Relaxed structures from a DFT study of Si at the (10-12)[1-210] symmetric tilt grain boundary in hcp Ru

They can include metastable forms and reference structures, such as a clean host or a free molecule. Learned potentials proposed many of the starting structures, and made any amorphous part.

A periodic cell (127 Ru and 1 Si atoms), relaxed in r2SCAN with the first 24 atoms held:
128
Lattice="5.4082 6.3328 0 -5.4082 6.3328 0 0 0 25.3881" pbc="T T T"
Ru 0 1.257 0
Ru -2.704 3.847 0
Ru 0 3.847 0
Ru 2.704 3.847 0
Ru -2.704 7.59 0
Ru 0 7.59 0
Ru 2.704 7.59 0
Ru 0 10.18 0
Ru -4.056 5.699 1.309
Ru -1.352 5.699 1.309
Ru 1.352 5.699 1.309
Ru 4.056 5.699 1.309
Ru -1.352 2.967 1.952
Ru 1.352 2.968 1.952
Ru -1.352 9.3 1.952
Ru 1.352 9.3 1.952
Ru -1.352 2.967 23.436
Ru 1.352 2.968 23.436
Ru -1.352 9.3 23.436
Ru 1.352 9.3 23.436
Ru -4.056 5.699 24.079
Ru -1.352 5.699 24.079
Ru 1.352 5.699 24.079
Ru 4.056 5.699 24.079
Ru 0 0.97 2.925
Ru -2.704 7.302 2.926
Ru 0 7.303 2.925
Ru 2.705 7.304 2.925
Ru -2.704 4.722 3.449
Ru 0.001 4.723 3.45
Ru 0 11.055 3.45
Ru 2.705 4.723 3.452
Ru -1.351 2.733 4.535
Ru 1.352 2.732 4.538
Ru -1.353 9.064 4.538
Ru 1.35 9.065 4.535
Ru -4.055 6.476 5.033
Ru -1.352 6.475 5.033
Ru 1.355 6.476 5.031
Ru 4.055 6.476 5.032
Ru -2.703 4.463 6.081
Ru 0.002 4.463 6.082
Ru 2.705 4.453 6.098
Ru 0 10.796 6.083
Ru 0.001 1.864 6.629
Ru -2.703 8.193 6.636
Ru 0.001 8.197 6.629
Ru 2.705 8.191 6.63
Ru -4.059 6.184 7.675
Ru -1.347 6.184 7.675
Ru 1.351 6.182 7.685
Ru 4.059 6.182 7.685
Ru -1.349 3.591 8.166
Ru 1.353 3.601 8.186
Ru -1.349 9.934 8.186
Ru 1.353 9.924 8.167
Ru 0.005 1.597 9.267
Ru -2.702 7.94 9.273
Ru -0.002 7.93 9.267
Ru 2.706 7.929 9.25
Ru 2.706 5.34 9.798
Ru -2.702 5.366 9.785
Ru 0.001 5.355 9.799
Ru 0.001 11.689 9.799
Ru -1.361 3.368 10.734
Ru 1.364 9.701 10.734
Ru 1.374 3.345 10.793
Ru -1.371 9.677 10.793
Ru -4.046 6.981 11.381
Ru -1.357 6.981 11.382
Ru 1.358 6.964 11.384
Ru 4.055 6.964 11.385
Ru -0.073 2.484 12.695
Ru 2.708 5.03 12.692
Ru -2.701 5.076 12.689
Ru 0.007 5.073 12.694
Si -2.702 8.734 12.694
Ru 0.078 8.817 12.695
Ru 2.706 8.814 12.694
Ru -0.001 11.406 12.694
Ru -4.046 6.979 14.006
Ru -1.358 6.98 14.006
Ru 1.359 6.962 14.003
Ru 4.055 6.963 14.003
Ru 1.376 3.347 14.595
Ru -1.371 9.679 14.595
Ru -1.361 3.369 14.654
Ru 1.366 9.702 14.654
Ru 2.706 5.341 15.592
Ru -2.702 5.366 15.605
Ru 0.002 5.355 15.59
Ru 0.002 11.688 15.59
Ru 0.006 1.599 16.12
Ru -2.702 7.94 16.114
Ru -0.001 7.931 16.12
Ru 2.706 7.929 16.136
Ru -1.35 3.59 17.222
Ru 1.352 3.601 17.201
Ru -1.35 9.932 17.202
Ru 1.352 9.923 17.221
Ru -4.058 6.186 17.713
Ru -1.347 6.186 17.712
Ru 1.352 6.183 17.703
Ru 4.059 6.183 17.703
Ru 0.001 1.864 18.761
Ru -2.703 8.193 18.754
Ru 0.001 8.197 18.76
Ru 2.706 8.191 18.759
Ru -2.703 4.463 19.306
Ru 0.002 4.463 19.304
Ru 2.705 4.454 19.289
Ru -0.001 10.796 19.304
Ru -4.055 6.474 20.355
Ru -1.351 6.474 20.355
Ru 1.355 6.475 20.356
Ru 4.056 6.475 20.356
Ru 1.353 2.732 20.85
Ru -1.352 9.065 20.85
Ru -1.35 2.733 20.853
Ru 1.352 9.066 20.853
Ru -2.704 4.721 21.94
Ru 0.001 4.722 21.939
Ru 2.704 4.722 21.938
Ru 0 11.055 21.939
Ru 0 0.97 22.461
Ru -2.704 7.302 22.46
Ru 0.001 7.302 22.461
Ru 2.705 7.303 22.461

A periodic cell (127 Ru and 1 Si atoms), relaxed in r2SCAN with the first 24 atoms held:
128
Lattice="5.4082 6.3328 0 -5.4082 6.3328 0 0 0 25.3881" pbc="T T T"
Ru 0 1.257 0
Ru -2.704 3.847 0
Ru 0 3.847 0
Ru 2.704 3.847 0
Ru -2.704 7.59 0
Ru 0 7.59 0
Ru 2.704 7.59 0
Ru 0 10.18 0
Ru -4.056 5.699 1.309
Ru -1.352 5.699 1.309
Ru 1.352 5.699 1.309
Ru 4.056 5.699 1.309
Ru -1.352 2.967 1.952
Ru 1.352 2.968 1.952
Ru -1.352 9.3 1.952
Ru 1.352 9.3 1.952
Ru -1.352 2.967 23.436
Ru 1.352 2.968 23.436
Ru -1.352 9.3 23.436
Ru 1.352 9.3 23.436
Ru -4.056 5.699 24.079
Ru -1.352 5.699 24.079
Ru 1.352 5.699 24.079
Ru 4.056 5.699 24.079
Ru 0.001 0.971 2.922
Ru -2.704 7.304 2.926
Ru 0 7.304 2.926
Ru 2.704 7.303 2.922
Ru -2.703 4.723 3.444
Ru 0 4.723 3.444
Ru 2.703 4.723 3.446
Ru 0.002 11.056 3.446
Ru -1.352 2.725 4.54
Ru 1.351 2.731 4.532
Ru -1.352 9.058 4.533
Ru 1.353 9.064 4.532
Ru -4.057 6.47 5.033
Ru -1.351 6.467 5.029
Ru 1.354 6.469 5.033
Ru 4.057 6.473 5.029
Ru -2.705 4.457 6.077
Ru 0.003 4.456 6.076
Ru 2.7 4.463 6.072
Ru 0.006 10.796 6.072
Ru 0 1.855 6.623
Ru -2.701 8.195 6.622
Ru -0.001 8.194 6.622
Ru 2.707 8.188 6.623
Ru -4.051 6.186 7.685
Ru -1.351 6.179 7.673
Ru 1.348 6.186 7.684
Ru 4.058 6.161 7.692
Ru -1.35 3.585 8.163
Ru 1.356 3.588 8.156
Ru -1.35 9.931 8.155
Ru 1.353 9.921 8.156
Ru 0.004 1.597 9.251
Ru -2.717 7.917 9.253
Ru 0.017 7.918 9.253
Ru 2.705 7.929 9.251
Ru -2.699 5.345 9.778
Ru -0.002 5.346 9.778
Ru 2.723 5.334 9.798
Ru -0.016 11.667 9.799
Ru 1.347 3.349 10.727
Ru -1.351 3.351 10.739
Si -1.35 9.676 10.67
Ru 1.359 9.681 10.728
Ru -1.349 6.9 11.402
Ru 4.059 6.949 11.4
Ru -4.06 6.952 11.389
Ru 1.363 6.952 11.39
Ru -2.663 8.837 12.633
Ru -0.035 8.835 12.633
Ru -0.01 2.485 12.69
Ru -2.699 5.067 12.717
Ru 0.003 5.067 12.717
Ru 2.72 8.819 12.69
Ru 2.697 5.116 12.752
Ru 0.014 11.448 12.754
Ru -4.043 6.997 13.999
Ru -1.35 6.987 13.992
Ru 1.345 6.997 13.999
Ru 4.058 6.987 14.015
Ru -1.35 3.365 14.646
Ru 1.363 3.356 14.627
Ru -1.349 9.685 14.628
Ru 1.346 9.688 14.627
Ru -2.707 5.356 15.607
Ru 0.006 5.356 15.607
Ru 2.705 5.36 15.61
Ru 0.003 11.693 15.61
Ru 0.007 1.609 16.141
Ru -2.701 7.941 16.133
Ru 0.001 7.941 16.133
Ru 2.702 7.941 16.141
Ru -1.351 3.599 17.219
Ru 1.355 3.604 17.217
Ru -1.351 9.935 17.216
Ru 1.353 9.937 17.217
Ru -4.054 6.192 17.716
Ru -1.35 6.19 17.713
Ru 1.353 6.191 17.716
Ru 4.058 6.194 17.715
Ru 0.002 1.869 18.769
Ru -2.701 8.202 18.767
Ru 0.001 8.202 18.768
Ru 2.705 8.201 18.769
Ru -2.703 4.467 19.309
Ru 0.002 4.467 19.309
Ru 2.705 4.466 19.308
Ru 0.002 10.799 19.307
Ru -4.055 6.477 20.36
Ru -1.351 6.477 20.358
Ru 1.353 6.477 20.36
Ru 4.057 6.476 20.359
Ru -1.351 2.735 20.856
Ru 1.354 2.736 20.855
Ru -1.351 9.069 20.855
Ru 1.353 9.069 20.855
Ru -2.703 4.726 21.944
Ru 0.001 4.725 21.944
Ru 2.705 4.727 21.943
Ru 0.001 11.059 21.944
Ru 0 0.973 22.466
Ru -2.703 7.306 22.465
Ru 0 7.305 22.465
Ru 2.705 7.306 22.465

A periodic cell (127 Ru and 1 Si atoms), relaxed in r2SCAN with the first 24 atoms held:
128
Lattice="5.4082 6.3328 0 -5.4082 6.3328 0 0 0 25.3881" pbc="T T T"
Ru 0 1.257 0
Ru -2.704 3.847 0
Ru 0 3.847 0
Ru 2.704 3.847 0
Ru -2.704 7.59 0
Ru 0 7.59 0
Ru 2.704 7.59 0
Ru 0 10.18 0
Ru -4.056 5.699 1.309
Ru -1.352 5.699 1.309
Ru 1.352 5.699 1.309
Ru 4.056 5.699 1.309
Ru -1.352 2.967 1.952
Ru 1.352 2.968 1.952
Ru -1.352 9.3 1.952
Ru 1.352 9.3 1.952
Ru -1.352 2.967 23.436
Ru 1.352 2.968 23.436
Ru -1.352 9.3 23.436
Ru 1.352 9.3 23.436
Ru -4.056 5.699 24.079
Ru -1.352 5.699 24.079
Ru 1.352 5.699 24.079
Ru 4.056 5.699 24.079
Ru 0.001 0.975 2.918
Ru -2.704 7.308 2.916
Ru 0 7.307 2.917
Ru 2.705 7.303 2.931
Ru -0.002 4.73 3.444
Ru 2.705 4.727 3.45
Ru 0.003 11.062 3.444
Ru -2.703 4.719 3.455
Ru -1.351 2.736 4.535
Ru 1.352 2.741 4.53
Ru -1.352 9.073 4.53
Ru 1.351 9.068 4.535
Ru -4.058 6.486 5.022
Ru -1.35 6.486 5.021
Ru 1.35 6.483 5.023
Ru 4.059 6.483 5.023
Ru -2.703 4.473 6.073
Ru -0.002 4.468 6.078
Ru 2.705 4.475 6.072
Ru 0.003 10.802 6.078
Ru 0.013 1.89 6.632
Ru -2.703 8.21 6.628
Ru -0.01 8.223 6.632
Ru 2.706 8.188 6.636
Ru -4.047 6.197 7.668
Ru -1.359 6.196 7.667
Ru 1.353 6.204 7.667
Ru 4.058 6.203 7.667
Ru -1.35 3.606 8.16
Ru 1.353 3.594 8.156
Ru -1.35 9.926 8.156
Ru 1.354 9.938 8.159
Ru 2.707 7.935 9.237
Ru 0.007 1.617 9.271
Ru -2.702 7.955 9.265
Ru -0.004 7.95 9.27
Si 2.706 5.383 9.728
Ru -2.702 5.362 9.781
Ru -0.033 5.38 9.764
Ru 0.036 11.713 9.765
Ru -1.354 3.36 10.739
Ru 1.358 9.692 10.738
Ru 1.376 3.458 10.754
Ru -1.374 9.792 10.754
Ru -4.053 6.946 11.406
Ru -1.35 6.947 11.406
Ru 1.348 6.921 11.381
Ru 4.066 6.923 11.38
Ru 0.001 2.459 12.661
Ru -0.002 5.045 12.728
Ru -2.701 5.06 12.7
Ru -2.701 8.804 12.676
Ru 0.006 8.792 12.661
Ru 2.707 8.792 12.676
Ru 0.008 11.378 12.728
Ru 2.707 5.029 12.821
Ru -4.053 6.958 14.019
Ru -1.352 6.958 14.019
Ru 1.349 6.962 14.014
Ru 4.063 6.963 14.014
Ru -1.351 3.333 14.633
Ru 1.351 3.33 14.636
Ru -1.347 9.662 14.636
Ru 1.355 9.666 14.633
Ru -2.702 5.333 15.611
Ru 0.001 5.333 15.609
Ru 2.706 5.329 15.598
Ru 0.003 11.665 15.609
Ru -0.003 1.582 16.139
Ru -2.703 7.914 16.139
Ru 0.006 7.914 16.138
Ru 2.705 7.918 16.14
Ru -1.35 3.581 17.219
Ru 1.353 3.579 17.219
Ru -1.351 9.911 17.22
Ru 1.352 9.914 17.219
Ru -4.055 6.172 17.716
Ru -1.351 6.172 17.716
Ru 1.354 6.171 17.717
Ru 4.057 6.171 17.717
Ru 0.002 1.852 18.771
Ru -2.703 8.185 18.769
Ru 0.001 8.185 18.77
Ru 2.705 8.184 18.769
Ru -2.704 4.451 19.309
Ru 0.001 4.451 19.308
Ru 2.705 4.453 19.309
Ru 0 10.784 19.308
Ru -4.056 6.465 20.36
Ru -1.351 6.465 20.36
Ru 1.353 6.465 20.36
Ru 4.057 6.465 20.36
Ru -1.352 2.726 20.855
Ru 1.353 2.726 20.856
Ru -1.352 9.059 20.856
Ru 1.353 9.059 20.855
Ru -2.704 4.718 21.943
Ru 0 4.718 21.944
Ru 2.704 4.719 21.943
Ru 0 11.051 21.944
Ru 0.001 0.968 22.464
Ru -2.704 7.301 22.465
Ru 0 7.301 22.465
Ru 2.704 7.301 22.465

A periodic cell (127 Ru and 1 Si atoms), relaxed in r2SCAN with the first 24 atoms held:
128
Lattice="5.4082 6.3328 0 -5.4082 6.3328 0 0 0 25.3881" pbc="T T T"
Ru 0 1.257 0
Ru -2.704 3.847 0
Ru 0 3.847 0
Ru 2.704 3.847 0
Ru -2.704 7.59 0
Ru 0 7.59 0
Ru 2.704 7.59 0
Ru 0 10.18 0
Ru -4.056 5.699 1.309
Ru -1.352 5.699 1.309
Ru 1.352 5.699 1.309
Ru 4.056 5.699 1.309
Ru -1.352 2.967 1.952
Ru 1.352 2.968 1.952
Ru -1.352 9.3 1.952
Ru 1.352 9.3 1.952
Ru -1.352 2.967 23.436
Ru 1.352 2.968 23.436
Ru -1.352 9.3 23.436
Ru 1.352 9.3 23.436
Ru -4.056 5.699 24.079
Ru -1.352 5.699 24.079
Ru 1.352 5.699 24.079
Ru 4.056 5.699 24.079
Ru 0.001 0.977 2.919
Ru -2.705 7.308 2.922
Ru 0.001 7.307 2.922
Ru 2.703 7.309 2.92
Ru -2.703 4.73 3.446
Ru 0 4.731 3.446
Ru 2.705 4.73 3.446
Ru 0 11.063 3.446
Ru -1.352 2.741 4.533
Ru 1.352 2.742 4.532
Ru -1.352 9.072 4.541
Ru 1.351 9.074 4.532
Ru -4.056 6.488 5.027
Ru -1.351 6.485 5.027
Ru 1.352 6.488 5.027
Ru 4.057 6.479 5.031
Ru -2.702 4.477 6.077
Ru -0.002 4.476 6.078
Ru 2.701 4.473 6.078
Ru 0.004 10.806 6.079
Ru 0.003 1.876 6.622
Ru -2.703 8.21 6.631
Ru 0.001 8.211 6.631
Ru 2.703 8.209 6.622
Ru -4.052 6.198 7.675
Ru -1.351 6.194 7.675
Ru 1.35 6.198 7.675
Ru 4.057 6.199 7.67
Ru -1.351 3.606 8.171
Ru 1.346 3.616 8.178
Ru -1.35 9.941 8.17
Ru 1.361 9.949 8.177
Ru 0.001 1.613 9.254
Ru 2.705 7.946 9.254
Ru -2.69 7.97 9.268
Ru -0.012 7.97 9.269
Ru -2.691 5.367 9.79
Ru -0.011 5.368 9.791
Ru 2.701 5.372 9.761
Ru 0.007 11.705 9.761
Ru -1.35 3.366 10.747
Ru -1.35 9.737 10.727
Ru 1.342 3.377 10.751
Ru 1.363 9.709 10.751
Ru -4.081 6.946 11.395
Si -1.352 6.861 11.391
Ru 1.381 6.946 11.394
Ru 4.058 6.947 11.4
Ru -2.685 8.756 12.646
Ru -0.014 8.755 12.647
Ru -0.003 2.458 12.691
Ru -2.711 5.032 12.72
Ru 0.012 5.031 12.719
Ru 2.713 5.047 12.698
Ru 2.711 8.792 12.69
Ru -0.003 11.379 12.7
Ru -4.052 6.942 14.008
Ru 1.352 6.943 14.008
Ru 4.057 6.949 14.014
Ru -1.35 6.97 14.024
Ru -1.35 3.344 14.638
Ru 1.367 3.345 14.617
Ru -1.35 9.642 14.618
Ru 1.341 9.678 14.617
Ru -2.703 5.332 15.609
Ru 0.002 5.332 15.609
Ru 2.711 5.327 15.605
Ru -0.003 11.659 15.605
Ru 0.005 1.58 16.131
Ru -2.704 7.92 16.138
Ru 0.003 7.919 16.138
Ru 2.702 7.913 16.131
Ru -1.351 3.574 17.215
Ru 1.353 3.574 17.206
Ru -1.351 9.916 17.216
Ru 1.353 9.907 17.206
Ru -4.059 6.172 17.714
Ru -1.351 6.169 17.717
Ru 1.356 6.172 17.714
Ru 4.057 6.168 17.706
Ru 0.001 1.852 18.766
Ru -2.705 8.183 18.766
Ru 0.003 8.184 18.767
Ru 2.706 8.184 18.766
Ru -2.704 4.452 19.303
Ru 0.001 4.452 19.303
Ru 2.704 4.45 19.305
Ru 0.001 10.784 19.305
Ru -4.055 6.464 20.358
Ru -1.351 6.463 20.358
Ru 1.353 6.464 20.358
Ru 4.057 6.468 20.361
Ru -1.352 2.724 20.853
Ru 1.354 2.726 20.853
Ru -1.351 9.058 20.854
Ru 1.351 9.058 20.853
Ru -2.704 4.718 21.941
Ru 0.001 4.717 21.941
Ru 2.705 4.718 21.941
Ru 0.001 11.051 21.941
Ru 0 0.969 22.464
Ru -2.703 7.3 22.462
Ru 0 7.3 22.462
Ru 2.705 7.302 22.465

A periodic cell (127 Ru and 1 Si atoms), relaxed in r2SCAN with the first 24 atoms held:
128
Lattice="5.4082 6.3328 0 -5.4082 6.3328 0 0 0 25.3881" pbc="T T T"
Ru 0 1.257 0
Ru -2.704 3.847 0
Ru 0 3.847 0
Ru 2.704 3.847 0
Ru -2.704 7.59 0
Ru 0 7.59 0
Ru 2.704 7.59 0
Ru 0 10.18 0
Ru -4.056 5.699 1.309
Ru -1.352 5.699 1.309
Ru 1.352 5.699 1.309
Ru 4.056 5.699 1.309
Ru -1.352 2.967 1.952
Ru 1.352 2.968 1.952
Ru -1.352 9.3 1.952
Ru 1.352 9.3 1.952
Ru -1.352 2.967 23.436
Ru 1.352 2.968 23.436
Ru -1.352 9.3 23.436
Ru 1.352 9.3 23.436
Ru -4.056 5.699 24.079
Ru -1.352 5.699 24.079
Ru 1.352 5.699 24.079
Ru 4.056 5.699 24.079
Ru -0.001 0.973 2.917
Ru -2.704 7.302 2.923
Ru 0.001 7.305 2.917
Ru 2.705 7.298 2.929
Ru -2.704 4.724 3.445
Ru 2.705 4.723 3.447
Ru 0.001 4.719 3.457
Ru 0 11.052 3.457
Ru -1.353 2.733 4.53
Ru 1.354 2.739 4.532
Ru -1.354 9.071 4.532
Ru 1.353 9.066 4.53
Ru -4.054 6.481 5.022
Ru -1.354 6.481 5.022
Ru 1.354 6.477 5.022
Ru 4.054 6.478 5.022
Ru 2.705 4.448 6.081
Ru -2.704 4.466 6.079
Ru -0.013 4.478 6.08
Ru 0.014 10.81 6.081
Ru -0.002 1.868 6.618
Ru -2.703 8.208 6.636
Ru 0.002 8.202 6.618
Ru 2.705 8.195 6.621
Ru -4.072 6.183 7.674
Ru -1.335 6.184 7.674
Ru 1.353 6.188 7.669
Ru 4.057 6.188 7.669
Ru 1.356 3.6 8.14
Ru -1.354 9.932 8.142
Ru -1.352 3.592 8.166
Ru 1.355 9.924 8.165
Ru -0.005 1.585 9.239
Ru 0.007 7.918 9.24
Si -2.702 7.926 9.268
Ru 2.706 7.927 9.25
Ru 0.005 5.342 9.778
Ru 2.705 5.349 9.775
Ru -2.704 5.367 9.799
Ru -0.002 11.676 9.777
Ru 1.376 3.34 10.73
Ru -1.355 3.357 10.743
Ru -1.373 9.676 10.732
Ru 1.357 9.69 10.743
Ru -4.066 6.946 11.395
Ru -1.336 6.947 11.394
Ru 1.355 6.953 11.382
Ru 4.059 6.953 11.382
Ru -2.701 5.065 12.649
Ru 0.003 2.474 12.684
Ru 0.009 5.057 12.674
Ru 2.708 5.05 12.705
Ru -2.701 8.797 12.695
Ru 0.004 8.807 12.685
Ru 2.707 8.802 12.694
Ru -0.002 11.39 12.677
Ru -4.057 6.945 14.008
Ru -1.347 6.945 14.008
Ru 1.351 6.951 14.003
Ru 4.062 6.951 14.002
Ru -1.348 3.349 14.644
Ru 1.355 3.348 14.643
Ru -1.351 9.68 14.643
Ru 1.352 9.682 14.644
Ru -2.702 5.343 15.618
Ru 0.002 5.345 15.616
Ru 2.706 5.344 15.612
Ru 0.002 11.678 15.615
Ru -0.001 1.594 16.133
Ru -2.703 7.924 16.134
Ru 0.003 7.927 16.133
Ru 2.706 7.928 16.135
Ru -1.351 3.586 17.226
Ru 1.353 3.586 17.224
Ru -1.351 9.918 17.225
Ru 1.353 9.918 17.226
Ru -4.054 6.177 17.718
Ru -1.351 6.177 17.718
Ru 1.354 6.178 17.718
Ru 4.057 6.178 17.718
Ru 0.002 1.857 18.769
Ru -2.703 8.19 18.768
Ru 0.001 8.19 18.769
Ru 2.706 8.19 18.769
Ru -2.703 4.458 19.311
Ru 0.001 4.457 19.311
Ru 2.705 4.458 19.311
Ru 0.001 10.79 19.311
Ru -4.055 6.47 20.363
Ru -1.351 6.47 20.363
Ru 1.353 6.47 20.363
Ru 4.057 6.47 20.363
Ru -1.351 2.729 20.856
Ru 1.353 2.729 20.856
Ru -1.351 9.062 20.856
Ru 1.353 9.062 20.856
Ru -2.703 4.721 21.945
Ru 0.001 4.722 21.945
Ru 2.705 4.721 21.945
Ru 0.001 11.055 21.946
Ru 0.001 0.97 22.465
Ru -2.704 7.303 22.468
Ru 0 7.303 22.465
Ru 2.704 7.303 22.467

A periodic cell (127 Ru and 1 Si atoms), relaxed in r2SCAN with the first 24 atoms held:
128
Lattice="5.4082 6.3328 0 -5.4082 6.3328 0 0 0 25.3881" pbc="T T T"
Ru 0 1.257 0
Ru -2.704 3.847 0
Ru 0 3.847 0
Ru 2.704 3.847 0
Ru -2.704 7.59 0
Ru 0 7.59 0
Ru 2.704 7.59 0
Ru 0 10.18 0
Ru -4.056 5.699 1.309
Ru -1.352 5.699 1.309
Ru 1.352 5.699 1.309
Ru 4.056 5.699 1.309
Ru -1.352 2.967 1.952
Ru 1.352 2.968 1.952
Ru -1.352 9.3 1.952
Ru 1.352 9.3 1.952
Ru -1.352 2.967 23.436
Ru 1.352 2.968 23.436
Ru -1.352 9.3 23.436
Ru 1.352 9.3 23.436
Ru -4.056 5.699 24.079
Ru -1.352 5.699 24.079
Ru 1.352 5.699 24.079
Ru 4.056 5.699 24.079
Ru 0 0.971 2.918
Ru -2.704 7.303 2.922
Ru 0 7.304 2.918
Ru 2.705 7.304 2.916
Ru -2.703 4.725 3.443
Ru 0 4.724 3.442
Ru 2.705 4.723 3.441
Ru 0.002 11.057 3.442
Ru -1.352 2.734 4.526
Ru 1.351 2.733 4.53
Ru -1.351 9.066 4.529
Ru 1.352 9.068 4.527
Ru -4.056 6.478 5.021
Ru -1.352 6.478 5.021
Ru 1.351 6.476 5.018
Ru 4.058 6.476 5.018
Ru -2.703 4.458 6.077
Ru -0.001 4.462 6.07
Ru 2.705 4.464 6.066
Ru 0.003 10.794 6.069
Ru 0 1.859 6.623
Ru -2.703 8.195 6.617
Ru 0.002 8.191 6.623
Ru 2.705 8.195 6.616
Ru -4.052 6.184 7.669
Ru -1.354 6.183 7.668
Ru 1.351 6.186 7.652
Ru 4.06 6.186 7.652
Ru 1.354 3.592 8.146
Ru -1.351 9.925 8.146
Ru -1.351 3.593 8.158
Ru 1.355 9.926 8.157
Ru 2.706 7.918 9.245
Ru 0.008 1.605 9.259
Ru -2.703 7.928 9.25
Ru -0.005 7.938 9.258
Ru 2.706 5.351 9.732
Ru -2.702 5.348 9.784
Ru 0 5.359 9.768
Ru 0.002 11.692 9.769
Ru -1.351 3.364 10.742
Ru 1.334 3.354 10.722
Ru -1.331 9.687 10.722
Ru 1.353 9.697 10.741
Ru 1.363 6.98 11.342
Ru 4.049 6.982 11.342
Ru -4.052 6.96 11.39
Ru -1.352 6.961 11.39
Ru -0.002 2.462 12.695
Ru 0.064 5.032 12.691
Ru -2.701 5.056 12.692
Si 2.707 5.141 12.69
Ru 0.008 8.794 12.694
Ru 2.705 8.811 12.694
Ru -2.703 8.906 12.695
Ru -0.06 11.365 12.69
Ru -4.053 6.958 13.997
Ru -1.352 6.959 13.998
Ru 1.363 6.977 14.043
Ru 4.049 6.979 14.044
Ru -1.351 3.365 14.646
Ru 1.355 9.698 14.647
Ru 1.335 3.356 14.666
Ru -1.331 9.687 14.666
Ru -2.702 5.349 15.607
Ru 0 5.359 15.622
Ru 0.002 11.692 15.621
Ru 2.706 5.351 15.658
Ru 0.008 1.604 16.128
Ru -2.702 7.93 16.136
Ru -0.005 7.937 16.127
Ru 2.706 7.919 16.141
Ru -1.352 3.593 17.23
Ru 1.353 3.592 17.242
Ru -1.351 9.925 17.242
Ru 1.354 9.925 17.231
Ru -4.052 6.185 17.719
Ru -1.354 6.185 17.719
Ru 1.351 6.188 17.735
Ru 4.06 6.188 17.736
Ru 0 1.859 18.766
Ru -2.703 8.195 18.771
Ru 0.002 8.191 18.765
Ru 2.705 8.195 18.772
Ru -2.703 4.458 19.31
Ru -0.002 4.462 19.317
Ru 2.705 4.465 19.321
Ru 0.003 10.795 19.317
Ru -4.055 6.477 20.367
Ru -1.352 6.477 20.367
Ru 1.351 6.475 20.37
Ru 4.058 6.475 20.37
Ru -1.351 2.735 20.861
Ru 1.352 2.734 20.857
Ru -1.35 9.066 20.858
Ru 1.353 9.068 20.861
Ru -2.703 4.725 21.946
Ru 0 4.724 21.947
Ru 2.705 4.723 21.948
Ru 0.001 11.057 21.947
Ru 0 0.971 22.469
Ru -2.704 7.303 22.465
Ru 0 7.304 22.469
Ru 2.704 7.305 22.471

A periodic cell (128 Ru and 1 Si atoms), relaxed in r2SCAN with the first 24 atoms held:
129
Lattice="5.4082 6.3328 0 -5.4082 6.3328 0 0 0 25.3881" pbc="T T T"
Ru 0 1.257 0
Ru -2.704 3.847 0
Ru 0 3.847 0
Ru 2.704 3.847 0
Ru -2.704 7.59 0
Ru 0 7.59 0
Ru 2.704 7.59 0
Ru 0 10.18 0
Ru -4.056 5.699 1.309
Ru -1.352 5.699 1.309
Ru 1.352 5.699 1.309
Ru 4.056 5.699 1.309
Ru -1.352 2.967 1.952
Ru 1.352 2.968 1.952
Ru -1.352 9.3 1.952
Ru 1.352 9.3 1.952
Ru -1.352 2.967 23.436
Ru 1.352 2.968 23.436
Ru -1.352 9.3 23.436
Ru 1.352 9.3 23.436
Ru -4.056 5.699 24.079
Ru -1.352 5.699 24.079
Ru 1.352 5.699 24.079
Ru 4.056 5.699 24.079
Ru 0.001 0.981 2.896
Ru -2.705 7.313 2.895
Ru -0.002 7.313 2.894
Ru 2.706 7.313 2.894
Ru -2.703 4.734 3.427
Ru 0 4.738 3.425
Ru 2.706 4.738 3.425
Ru 0.001 11.068 3.427
Ru 1.352 2.749 4.508
Ru -1.352 2.751 4.506
Ru -1.353 9.084 4.506
Ru 1.352 9.082 4.505
Ru -4.056 6.499 4.99
Ru -1.353 6.496 4.99
Ru 1.353 6.493 4.982
Ru 4.058 6.496 4.99
Ru -2.707 4.483 6.038
Ru 0.003 4.488 6.033
Ru 2.703 4.487 6.033
Ru 0.004 10.815 6.038
Ru 0.003 1.891 6.573
Ru -2.706 8.224 6.574
Ru -0.003 8.219 6.572
Ru 2.708 8.219 6.572
Ru -4.056 6.205 7.628
Ru -1.363 6.212 7.618
Ru 1.353 6.224 7.587
Ru 4.069 6.212 7.619
Ru -1.351 3.622 8.107
Ru 1.353 3.635 8.119
Ru -1.35 9.955 8.107
Ru 1.354 9.962 8.12
Ru 0.009 1.626 9.188
Ru -2.709 7.96 9.188
Ru 0.006 7.96 9.176
Ru 2.701 7.961 9.176
Ru -2.708 5.391 9.731
Ru 0.001 5.382 9.661
Ru 2.705 5.382 9.662
Ru 0.007 11.724 9.732
Ru -1.336 3.373 10.664
Ru 1.353 3.391 10.701
Ru -1.365 9.704 10.663
Ru 1.353 9.719 10.698
Ru -1.411 7.129 11.302
Ru 1.355 7.091 11.276
Ru 4.119 7.129 11.301
Ru -4.054 7.002 11.379
Ru -0.199 5.116 12.19
Ru 2.909 5.116 12.191
Ru 0.01 2.528 12.702
Ru -2.711 5.117 12.68
Ru -2.709 8.861 12.702
Ru -0.001 8.863 12.681
Ru 2.71 8.864 12.681
Ru 0.014 11.449 12.686
Si 1.355 4.882 13.752
Ru -4.053 6.917 14.018
Ru -1.331 6.949 13.987
Ru 4.039 6.95 13.988
Ru 1.355 7.158 14.078
Ru -1.351 3.315 14.69
Ru -1.35 9.647 14.69
Ru 1.354 9.725 14.666
Ru 1.354 3.032 14.881
Ru -2.672 5.318 15.63
Ru -0.028 11.651 15.63
Ru -0.008 5.329 15.729
Ru 2.717 5.33 15.73
Ru -0.051 1.512 16.223
Ru -2.649 7.845 16.222
Ru -0.015 7.915 16.165
Ru 2.722 7.914 16.166
Ru -1.353 3.572 17.268
Ru 1.353 3.563 17.333
Ru -1.348 9.905 17.268
Ru 1.353 9.903 17.255
Ru -4.055 6.147 17.748
Ru -1.353 6.159 17.791
Ru 1.353 6.156 17.782
Ru 4.06 6.159 17.792
Ru -0.005 1.828 18.82
Ru -2.697 8.161 18.82
Ru 0.005 8.169 18.801
Ru 2.702 8.168 18.802
Ru -2.705 4.437 19.341
Ru 0.002 10.77 19.341
Ru -0.007 4.441 19.364
Ru 2.712 4.442 19.364
Ru -4.056 6.459 20.395
Ru -1.351 6.459 20.403
Ru 1.353 6.46 20.401
Ru 4.055 6.459 20.404
Ru -1.355 2.72 20.879
Ru 1.353 2.717 20.881
Ru -1.347 9.052 20.88
Ru 1.353 9.054 20.88
Ru -2.704 4.716 21.962
Ru 0.001 4.714 21.966
Ru 2.705 4.714 21.966
Ru 0.002 11.048 21.962
Ru 0.001 0.965 22.484
Ru -2.705 7.298 22.484
Ru 0.001 7.301 22.492
Ru 2.702 7.302 22.492
